Relaxed point defects in Sc6MoO12 (R-3)

Each is one defect in a periodic cell, named by the atoms that it adds and removes. Nearby atoms may have rearranged, and its site needn't be the most stable one. Unless it was free, the lattice is the bulk crystal's, which may come from another functional.

Mo in place of one O atom (Mo7O71Sc36, charge +7, atomic moments summing to 0.9 μB), loosely relaxed in r2SCAN:
114
Lattice="0 -10.656 -2.9096 -9.2284 -5.328 2.9096 -9.2284 0 -8.7288" pbc="T T T"
O -10.777 -10.452 -10.588
O -12.744 -11.798 -9.282
O -8.476 -7.076 -9.251
O -11.034 -5.108 -9.264
Sc -10.508 -7.044 -8.955
Sc -9.993 -3.277 -9.04
Sc -14.72 -11.343 -8.941
Sc -7.972 -8.976 -8.563
Mo -13.695 -7.958 -8.626
Sc -11.39 -10.462 -8.527
O -10.331 -12.265 -8.244
O -16.604 -10.863 -8.195
O -10.054 -8.957 -8.217
O -11.881 -2.87 -8.203
O -7.302 -10.852 -8.106
O -6.34 -7.831 -7.878
O -17.436 -14.741 -7.665
O -15.366 -7.616 -7.678
O -12.65 -6.736 -7.669
O -8.607 -1.521 -7.698
O -13.157 -9.415 -7.62
O -14.792 -14.58 -6.911
O -12.214 -13.609 -6.857
O -14.377 -11.768 -6.857
O -9.798 -3.871 -6.909
O -10.027 -6.677 -6.786
O -7.545 -5.583 -6.798
O -8.44 -12.414 -6.387
O -11.181 -10.61 -6.351
O -17.264 -9.082 -6.39
O -13.02 -4.436 -6.361
O -6.471 -2.417 -6.319
Sc -10.488 -12.514 -6.198
O -8.216 -9.169 -6.249
Sc -10.325 -8.745 -6.208
Sc -6.944 -11.139 -6.054
Sc -16.299 -10.941 -6.055
Sc -15.131 -4.381 -6.063
Sc -11.747 -2.907 -6.118
Sc -6.69 -7.317 -6.024
Sc -5.922 -4.314 -5.975
Mo -13.812 -13.335 -5.91
Mo -9.275 -5.215 -5.88
Mo -18.41 -5.353 -5.823
Sc -3.821 -9.979 -5.603
Sc -15.941 -7.715 -5.555
Sc -8.342 -1.968 -5.614
Sc -13.087 -10.111 -5.544
Sc -12.569 -6.279 -5.549
O -12.031 -8.241 -5.277
O -14.602 -6.225 -5.267
O -14.976 -9.538 -5.221
O -5.446 -6.217 -4.998
O -6.036 -9.275 -4.949
O -13.291 -14.75 -4.753
O -8.214 -4.151 -4.75
O -13.114 -12.107 -4.652
O -8.34 -7.056 -4.653
O -10.713 -5.213 -4.736
Mo -7.999 -8.986 -4.352
O -10.469 -12.149 -3.961
O -7.895 -10.905 -4.022
O -9.893 -9.295 -4.034
O -5.59 -3.74 -3.923
O -5.073 -0.967 -3.866
O -3.729 -9.743 -3.485
O -13.065 -9.785 -3.37
O -12.738 -6.445 -3.444
O -3.384 -6.429 -3.435
Sc -2.352 -8.275 -3.172
Sc -11.757 -8.239 -3.177
Sc -10.069 -14.247 -3.125
Sc -14.674 -5.928 -3.149
Mo -9.542 -11.055 -2.973
Sc -5.152 -5.593 -2.931
Mo -4.497 -2.558 -2.914
Sc -5.567 -9.615 -2.825
Sc -6.639 -13.101 -2.7
Sc -3.183 -11.601 -2.67
Sc -11.459 -5.028 -2.663
Sc -12.685 -11.675 -2.614
O -7.478 -8.578 -2.64
Sc -8.469 -6.739 -2.571
Sc -2.024 -5.083 -2.597
Sc -7.813 -3.532 -2.621
O -11.936 -13.56 -2.375
O -5.374 -11.5 -2.386
O -10.402 -6.853 -2.372
O -9.927 -3.707 -2.376
O -1.076 -6.885 -2.348
O -7.076 -5.405 -2.295
O -8.646 -12.085 -1.867
O -10.763 -10.362 -1.889
O -3.966 -4.131 -1.893
O -6.218 -2.255 -1.911
O -3.592 -1.412 -1.793
O -12.251 -8.157 -1.072
O -3.095 -8.249 -1.112
O -0.961 -1.25 -1.071
O -9.769 -14.48 -1.033
O -5.084 -6.466 -1.002
O -5.679 -9.274 -0.842
O -6.513 -13.114 -0.576
O -8.43 -7.007 -0.543
O -11.239 -5.199 -0.533
O -8.057 -3.754 -0.506
Sc -10.503 -7.095 -0.234
Sc -6.916 -5.656 -0.129
Sc -3.692 -4.675 0.238
Sc -8.358 -12.708 0.298
Sc -7.727 -8.861 0.298
O -9.896 -8.924 0.478
O -5.641 -4.181 0.532
O -7.609 -5.513 1.879

Mo in place of one Sc atom (Mo7O72Sc35, charge +3), loosely relaxed in r2SCAN:
114
Lattice="0 -10.656 -2.9096 -9.2284 -5.328 2.9096 -9.2284 0 -8.7288" pbc="T T T"
O -10.857 -10.469 -10.636
O -12.764 -11.819 -9.281
O -8.493 -7.066 -9.22
Sc -10.076 -3.346 -8.981
Sc -14.71 -11.309 -8.941
Sc -10.61 -7.095 -8.946
Sc -11.451 -10.384 -8.622
Sc -7.857 -8.906 -8.528
O -10.393 -12.195 -8.185
O -16.602 -10.86 -8.183
O -11.955 -2.876 -8.217
O -7.299 -10.797 -8.083
O -9.982 -9.008 -8.133
O -13.232 -9.525 -7.711
O -12.765 -6.754 -7.705
O -8.666 -1.483 -7.653
O -17.511 -14.726 -7.645
O -15.368 -7.761 -7.633
O -6.192 -7.814 -7.64
O -14.877 -14.561 -6.864
O -12.292 -13.585 -6.904
O -7.677 -5.535 -6.857
O -9.895 -4.01 -6.918
O -14.47 -11.792 -6.802
O -10.165 -6.988 -6.706
O -11.046 -10.367 -6.372
O -17.338 -9.076 -6.383
O -13.067 -4.436 -6.367
O -8.515 -12.343 -6.325
O -8.281 -9.033 -6.266
O -6.534 -2.419 -6.32
Mo -10.117 -8.738 -6.089
Sc -15.151 -4.392 -6.055
Sc -5.889 -4.345 -6.065
Sc -11.705 -2.952 -6.09
Sc -10.595 -12.431 -6.041
Sc -6.982 -11.062 -5.971
Sc -16.351 -10.894 -6.045
Mo -13.848 -13.349 -5.835
Mo -9.128 -5.213 -5.674
Sc -13.115 -10.074 -5.644
Sc -3.813 -10.02 -5.603
Sc -6.729 -7.659 -5.556
Sc -12.565 -6.292 -5.596
Sc -8.393 -1.848 -5.551
Sc -16.044 -7.669 -5.545
O -11.931 -8.26 -5.369
O -14.996 -9.497 -5.27
O -5.782 -9.512 -5.296
O -14.617 -6.246 -5.257
O -5.367 -6.214 -5.299
O -13.235 -14.815 -4.799
O -12.77 -12.052 -4.848
O -10.808 -5.214 -4.813
O -8.48 -6.672 -4.688
O -8.278 -3.939 -4.737
O -9.868 -9.116 -4.25
O -10.185 -11.915 -3.963
O -7.664 -10.842 -3.956
O -5.602 -3.887 -3.967
O -5.157 -1.137 -3.935
O -13.078 -9.726 -3.514
O -3.868 -9.732 -3.471
O -12.713 -6.518 -3.463
O -3.454 -6.437 -3.493
O -6.439 -7.735 -3.421
Sc -10.122 -14.044 -3.165
Sc -11.645 -8.327 -3.171
Sc -2.473 -8.284 -3.159
Sc -5.927 -9.677 -3.142
Sc -14.655 -5.98 -3.115
Sc -5.4 -5.925 -3.144
Mo -4.551 -2.677 -2.933
Mo -9.173 -10.755 -2.848
Sc -6.709 -13.061 -2.673
Sc -12.508 -11.584 -2.724
Sc -3.345 -11.601 -2.686
Sc -11.382 -5.12 -2.685
Sc -2.118 -5.087 -2.686
Sc -8.311 -7.237 -2.641
Sc -7.9 -3.526 -2.604
O -11.97 -13.535 -2.403
O -5.42 -11.543 -2.358
O -10.31 -6.91 -2.394
O -1.124 -6.896 -2.363
O -10.028 -3.606 -2.388
O -7.28 -5.447 -2.333
O -10.837 -10.308 -2.005
O -8.316 -9.318 -1.972
O -4.019 -4.168 -1.887
O -6.242 -2.344 -1.906
O -8.632 -12.097 -1.799
O -3.628 -1.426 -1.847
O -9.828 -14.498 -1.052
O -12.255 -8.194 -1.078
O -0.934 -1.276 -1.081
O -5.666 -9.231 -1.02
O -2.998 -8.29 -1.024
O -5.172 -6.507 -1.035
O -11.142 -5.169 -0.558
O -1.878 -5.162 -0.557
O -6.52 -13.122 -0.533
O -8.413 -7.045 -0.52
O -8.121 -3.743 -0.507
Sc -10.502 -7.08 -0.264
Sc -7.057 -5.563 -0.222
Mo -4.642 -7.99 0.006
Sc -7.899 -8.923 0.231
Sc -3.755 -4.701 0.228
Sc -8.392 -12.699 0.311
O -9.987 -8.937 0.506
O -5.708 -4.184 0.526
O -7.616 -5.546 1.891
Mo -9.243 -5.342 2.872

Mo in place of one Sc atom (Mo7O72Sc35, charge +2, atomic moments summing to 0.9 μB), loosely relaxed in r2SCAN:
114
Lattice="0 -10.656 -2.9096 -9.2284 -5.328 2.9096 -9.2284 0 -8.7288" pbc="T T T"
O -10.844 -10.453 -10.622
O -12.746 -11.807 -9.273
O -8.476 -7.061 -9.237
Sc -10.075 -3.34 -8.986
Sc -14.696 -11.31 -8.945
Sc -10.598 -7.094 -8.931
Sc -11.417 -10.371 -8.567
Sc -7.895 -8.911 -8.501
O -10.376 -12.195 -8.192
O -16.595 -10.854 -8.194
O -9.988 -8.969 -8.175
O -11.951 -2.871 -8.21
O -7.302 -10.817 -8.133
O -17.503 -14.727 -7.655
O -13.232 -9.523 -7.705
O -12.785 -6.744 -7.708
O -8.653 -1.491 -7.665
O -15.38 -7.774 -7.639
O -6.184 -7.812 -7.649
O -14.844 -14.569 -6.878
O -12.271 -13.564 -6.895
O -7.672 -5.547 -6.862
O -9.885 -3.998 -6.913
O -14.476 -11.812 -6.829
O -10.156 -6.916 -6.752
O -17.338 -9.087 -6.379
O -13.068 -4.429 -6.369
O -8.493 -12.362 -6.344
O -11.016 -10.367 -6.337
O -8.205 -9.079 -6.321
O -6.526 -2.44 -6.327
Sc -16.335 -10.903 -6.054
Sc -15.149 -4.389 -6.063
Sc -5.893 -4.365 -6.065
Sc -11.705 -2.948 -6.076
Sc -10.584 -12.406 -6.048
Sc -7.011 -11.017 -5.994
Mo -10.072 -8.678 -6.031
Mo -13.85 -13.339 -5.832
Mo -9.15 -5.249 -5.71
Sc -13.064 -10.042 -5.624
Sc -3.801 -10.019 -5.603
Sc -16.026 -7.69 -5.553
Sc -6.747 -7.687 -5.561
Sc -12.557 -6.299 -5.598
Sc -8.382 -1.874 -5.562
O -14.982 -9.514 -5.272
O -5.761 -9.514 -5.291
O -11.993 -8.25 -5.338
O -14.62 -6.249 -5.267
O -5.378 -6.228 -5.291
O -13.23 -14.815 -4.798
O -12.788 -12.047 -4.836
O -10.813 -5.195 -4.813
O -8.538 -6.754 -4.724
O -8.273 -3.997 -4.741
O -9.895 -9.151 -4.152
O -10.191 -11.914 -3.964
O -5.609 -3.897 -3.962
O -7.646 -10.847 -3.945
O -5.179 -1.136 -3.936
O -13.08 -9.731 -3.476
O -3.858 -9.735 -3.468
O -12.718 -6.492 -3.459
O -3.473 -6.451 -3.473
O -6.46 -7.75 -3.424
Sc -10.11 -14.025 -3.166
Sc -11.67 -8.299 -3.175
Sc -2.467 -8.284 -3.156
Sc -5.926 -9.69 -3.146
Sc -14.661 -5.977 -3.127
Sc -5.418 -5.942 -3.143
Mo -9.201 -10.722 -2.868
Mo -4.567 -2.671 -2.929
Sc -6.731 -13.037 -2.68
Sc -12.518 -11.591 -2.708
Sc -3.324 -11.595 -2.675
Sc -8.337 -7.254 -2.653
Sc -11.381 -5.095 -2.687
Sc -2.125 -5.094 -2.68
Sc -7.898 -3.537 -2.617
O -11.964 -13.532 -2.397
O -5.403 -11.55 -2.358
O -10.324 -6.894 -2.387
O -1.122 -6.895 -2.367
O -10.019 -3.595 -2.388
O -7.301 -5.465 -2.348
O -10.838 -10.368 -1.941
O -8.324 -9.324 -1.946
O -4.017 -4.163 -1.887
O -6.235 -2.362 -1.9
O -8.63 -12.096 -1.826
O -3.628 -1.421 -1.849
O -9.828 -14.501 -1.057
O -12.266 -8.181 -1.078
O -0.947 -1.274 -1.07
O -5.66 -9.237 -1.027
O -3.02 -8.265 -1.038
O -5.196 -6.503 -1.031
O -11.134 -5.157 -0.555
O -1.881 -5.152 -0.551
O -6.52 -13.119 -0.536
O -8.423 -7.045 -0.521
O -8.118 -3.747 -0.515
Sc -10.511 -7.072 -0.255
Sc -7.064 -5.562 -0.226
Mo -4.633 -7.993 0.003
Sc -7.899 -8.919 0.23
Sc -3.759 -4.689 0.229
Sc -8.389 -12.686 0.297
O -9.994 -8.934 0.509
O -5.715 -4.176 0.521
O -7.621 -5.54 1.881
Mo -9.236 -5.334 2.887
